Relaxed crystal structures

PdF2 (Pa-3), relaxed in r2SCAN0:
{"group": "Pa-3", "cell": {"a": 5.314}, "sites": [["Pd", "4a", 0, 0, 0], ["F", "8c", 0.343, 0.343, 0.343]]}

Pd8BrF15 (R3), relaxed in r2SCAN0:
{"group": "R3", "cell": {"a": 7.748, "c": 18.162}, "sites": [["Pd", "3a", 0, 0, 0.997], ["Pd", "3a", 0, 0, 0.4934], ["Pd", "9b", 0.8154, 0.6437, 0.1603], ["Pd", "9b", 0.8379, 0.6688, 0.661], ["Br", "3a", 0, 0, 0.1801], ["F", "3a", 0, 0, 0.6639], ["F", "3a", 0, 0, 0.8154], ["F", "3a", 0, 0, 0.3368], ["F", "9b", 0.28, 0.0456, 0.049], ["F", "9b", 0.7362, 0.9585, 0.939], ["F", "9b", 0.7211, 0.9523, 0.4391], ["F", "9b", 0.2577, 0.0283, 0.5523]]}

CdPd7BrF15 (R3), relaxed in r2SCAN0:
{"group": "R3", "cell": {"a": 7.812, "c": 17.993}, "sites": [["Pd", "3a", 0, 0, 0.997], ["Cd", "3a", 0, 0, 0.4826], ["Pd", "9b", 0.811, 0.6434, 0.1605], ["Pd", "9b", 0.8404, 0.6732, 0.6594], ["Br", "3a", 0, 0, 0.1823], ["F", "3a", 0, 0, 0.6615], ["F", "3a", 0, 0, 0.8168], ["F", "3a", 0, 0, 0.3448], ["F", "9b", 0.2787, 0.0406, 0.0483], ["F", "9b", 0.7374, 0.9605, 0.9393], ["F", "9b", 0.7065, 0.9476, 0.4374], ["F", "9b", 0.2571, 0.028, 0.5507]]}

SrPd7BrF15 (R3), relaxed in r2SCAN0:
{"group": "R3", "cell": {"a": 7.911, "c": 18.121}, "sites": [["Pd", "3a", 0, 0, 0.997], ["Sr", "3a", 0, 0, 0.4856], ["Pd", "9b", 0.8126, 0.6428, 0.1613], ["Pd", "9b", 0.8386, 0.6726, 0.6597], ["Br", "3a", 0, 0, 0.1789], ["F", "3a", 0, 0, 0.6562], ["F", "3a", 0, 0, 0.8198], ["F", "3a", 0, 0, 0.3435], ["F", "9b", 0.2777, 0.0365, 0.0493], ["F", "9b", 0.7384, 0.9646, 0.9398], ["F", "9b", 0.6938, 0.9435, 0.4353], ["F", "9b", 0.2722, 0.0262, 0.5545]]}

PbPd7BrF15 (R3), relaxed in r2SCAN0:
{"group": "R3", "cell": {"a": 7.92, "c": 18.222}, "sites": [["Pd", "3a", 0, 0, 0.997], ["Pb", "3a", 0, 0, 0.4859], ["Pd", "9b", 0.8123, 0.6426, 0.1616], ["Pd", "9b", 0.8385, 0.6727, 0.6599], ["Br", "3a", 0, 0, 0.1779], ["F", "3a", 0, 0, 0.658], ["F", "3a", 0, 0, 0.8211], ["F", "3a", 0, 0, 0.3415], ["F", "9b", 0.2778, 0.0365, 0.0496], ["F", "9b", 0.7381, 0.9643, 0.9398], ["F", "9b", 0.6909, 0.9434, 0.4347], ["F", "9b", 0.2737, 0.0245, 0.5558]]}

CdPd7BrF15 (P1), relaxed in r2SCAN0:
{"group": "P1", "cell": {"a": 7.531, "b": 7.606, "c": 7.55, "alpha": 62.13, "beta": 61.9, "gamma": 61.45}, "sites": [["Pd", "1a", 0.997, 0.997, 0.997], ["Pd", "1a", 0.4873, 0.5004, 0.4957], ["Cd", "1a", 0.9334, 1.0055, 0.533], ["Pd", "1a", 0.5132, 0.9741, 0.9978], ["Pd", "1a", 0.9926, 0.5099, 0.984], ["Pd", "1a", 0.4997, 0.4931, 0.9953], ["Pd", "1a", 0.9921, 0.5054, 0.4953], ["Pd", "1a", 0.486, 0.9942, 0.5018], ["Br", "1a", 0.1794, 0.1781, 0.1947], ["F", "1a", 0.6612, 0.6714, 0.6712], ["F", "1a", 0.8169, 0.8085, 0.8337], ["F", "1a", 0.3387, 0.3399, 0.3403], ["F", "1a", 0.33, 0.8157, 0.0083], ["F", "1a", 0.0065, 0.3267, 0.8188], ["F", "1a", 0.8058, 0.0054, 0.3209], ["F", "1a", 0.6738, 0.1634, 0.976], ["F", "1a", 0.9846, 0.6765, 0.1626], ["F", "1a", 0.1594, 0.9841, 0.6783], ["F", "1a", 0.155, 0.6733, 0.4932], ["F", "1a", 0.5165, 0.1503, 0.6647], ["F", "1a", 0.671, 0.4862, 0.1644], ["F", "1a", 0.8028, 0.3464, 0.5222], ["F", "1a", 0.5195, 0.8096, 0.3295], ["F", "1a", 0.323, 0.522, 0.8155]]}

ZnPd7BrF15 (P1), relaxed in r2SCAN0:
{"group": "P1", "cell": {"a": 7.488, "b": 7.486, "c": 7.452, "alpha": 61.96, "beta": 62.29, "gamma": 61.56}, "sites": [["Pd", "1a", 0.997, 0.997, 0.997], ["Pd", "1a", 0.493, 0.4928, 0.4932], ["Zn", "1a", 0.9687, 0.9843, 0.5221], ["Pd", "1a", 0.5158, 0.977, 0.9885], ["Pd", "1a", 0.9902, 0.5173, 0.9727], ["Pd", "1a", 0.4979, 0.4911, 0.9934], ["Pd", "1a", 0.9911, 0.4981, 0.4917], ["Pd", "1a", 0.4892, 0.9916, 0.5004], ["Br", "1a", 0.1736, 0.1728, 0.1934], ["F", "1a", 0.6627, 0.661, 0.6672], ["F", "1a", 0.8241, 0.8298, 0.8], ["F", "1a", 0.3369, 0.3397, 0.3359], ["F", "1a", 0.3303, 0.8177, -0.001], ["F", "1a", 0.0051, 0.326, 0.8144], ["F", "1a", 0.8151, 0.0032, 0.3414], ["F", "1a", 0.6722, 0.1593, 0.9866], ["F", "1a", 0.9804, 0.6767, 0.1605], ["F", "1a", 0.154, 0.9778, 0.6704], ["F", "1a", 0.1536, 0.6804, 0.4862], ["F", "1a", 0.4788, 0.1638, 0.6725], ["F", "1a", 0.6725, 0.4909, 0.1562], ["F", "1a", 0.8109, 0.3099, 0.53], ["F", "1a", 0.5311, 0.8054, 0.3224], ["F", "1a", 0.3211, 0.5206, 0.8121]]}

SrPd7ClF15 (R3), relaxed in r2SCAN0:
{"group": "R3", "cell": {"a": 7.837, "c": 18.205}, "sites": [["Pd", "3a", 0, 0, 0.997], ["Sr", "3a", 0, 0, 0.4863], ["Pd", "9b", 0.8172, 0.6488, 0.162], ["Pd", "9b", 0.8371, 0.6711, 0.6601], ["Cl", "3a", 0, 0, 0.1763], ["F", "3a", 0, 0, 0.6568], ["F", "3a", 0, 0, 0.8223], ["F", "3a", 0, 0, 0.3415], ["F", "9b", 0.2746, 0.0352, 0.0504], ["F", "9b", 0.7358, 0.9637, 0.9397], ["F", "9b", 0.6952, 0.9448, 0.4352], ["F", "9b", 0.2754, 0.0302, 0.5548]]}

SrPd7ClF15 (R3), relaxed in r2SCAN:
{"group": "R3", "cell": {"a": 7.853, "c": 18.3}, "sites": [["Pd", "3a", 0, 0, 0.997], ["Sr", "3a", 0, 0, 0.4868], ["Pd", "9b", 0.8184, 0.6506, 0.1623], ["Pd", "9b", 0.837, 0.6708, 0.6605], ["Cl", "3a", 0, 0, 0.1749], ["F", "3a", 0, 0, 0.6568], ["F", "3a", 0, 0, 0.8227], ["F", "3a", 0, 0, 0.3412], ["F", "9b", 0.275, 0.0354, 0.0507], ["F", "9b", 0.7348, 0.9632, 0.9398], ["F", "9b", 0.6961, 0.9469, 0.4352], ["F", "9b", 0.2754, 0.0296, 0.5554]]}

BaPd7ClF15 (R3), relaxed in r2SCAN0:
{"group": "R3", "cell": {"a": 7.902, "c": 18.444}, "sites": [["Pd", "3a", 0, 0, 0.997], ["Ba", "3a", 0, 0, 0.4898], ["Pd", "9b", 0.8187, 0.6485, 0.1626], ["Pd", "9b", 0.8354, 0.67, 0.6607], ["Cl", "3a", 0, 0, 0.1737], ["F", "3a", 0, 0, 0.6546], ["F", "3a", 0, 0, 0.8251], ["F", "3a", 0, 0, 0.3393], ["F", "9b", 0.2729, 0.0309, 0.0516], ["F", "9b", 0.7368, 0.9684, 0.9396], ["F", "9b", 0.6841, 0.9421, 0.4328], ["F", "9b", 0.289, 0.0282, 0.5591]]}

BaPd7ClF15 (R3), relaxed in r2SCAN:
{"group": "R3", "cell": {"a": 7.911, "c": 18.544}, "sites": [["Pd", "3a", 0, 0, 0.997], ["Ba", "3a", 0, 0, 0.4903], ["Pd", "9b", 0.8199, 0.6504, 0.1629], ["Pd", "9b", 0.8355, 0.6698, 0.6611], ["Cl", "3a", 0, 0, 0.1726], ["F", "3a", 0, 0, 0.655], ["F", "3a", 0, 0, 0.8253], ["F", "3a", 0, 0, 0.339], ["F", "9b", 0.2734, 0.0309, 0.0519], ["F", "9b", 0.7355, 0.9679, 0.9397], ["F", "9b", 0.6852, 0.9451, 0.4325], ["F", "9b", 0.2891, 0.0273, 0.56]]}

BaPd7ClF15 (Pm), relaxed in r2SCAN0:
{"group": "Pm", "cell": {"a": 7.392, "b": 6.898, "c": 7.167, "beta": 90.17}, "sites": [["Ba", "1a", 0.0126, 0, 0.0208], ["Pd", "1b", -0.0002, 0.5, 0.0045], ["Pd", "1a", 0.5273, 0, 0.5003], ["Pd", "1b", 0.4977, 0.5, 0.4994], ["Pd", "2c", 0.5104, 0.2564, -0.0019], ["Pd", "2c", 0.9894, 0.2696, 0.5074], ["Cl", "1a", 0.2028, 0, 0.4607], ["F", "1a", 0.815, 0, 0.5241], ["F", "1a", 0.3442, 0, 0.0076], ["F", "1a", 0.6799, 0, 0.9762], ["F", "1b", 0.3131, 0.5, 0.0173], ["F", "1b", 0.6986, 0.5, 0.9829], ["F", "1b", 0.195, 0.5, 0.4863], ["F", "1b", 0.7901, 0.5, 0.5317], ["F", "2c", 0.9543, 0.2937, 0.2174], ["F", "2c", 0.0261, 0.2834, 0.7975], ["F", "2c", 0.5264, 0.2521, 0.3061], ["F", "2c", 0.501, 0.2517, 0.6917]]}
